Relaxed crystal structures

LuCoO3 (Pnma), relaxed in r2SCAN:
{"group": "Pnma", "cell": {"a": 5.406, "b": 7.271, "c": 5.043}, "sites": [["Lu", "4c", 0.0771, 0.25, 0.4773], ["Co", "4a", 0, 0, 0], ["O", "4c", 0.4666, 0.25, 0.6093], ["O", "8d", 0.1962, 0.5537, 0.6886]]}

CaVO3 (Pnma), relaxed in r2SCAN:
{"group": "Pnma", "cell": {"a": 5.348, "b": 7.514, "c": 5.306}, "sites": [["Ca", "4c", 0.0349, 0.25, 0.4928], ["V", "4a", 0, 0, 0], ["O", "4c", 0.4865, 0.25, 0.5667], ["O", "8d", 0.2184, 0.5346, 0.7125]]}
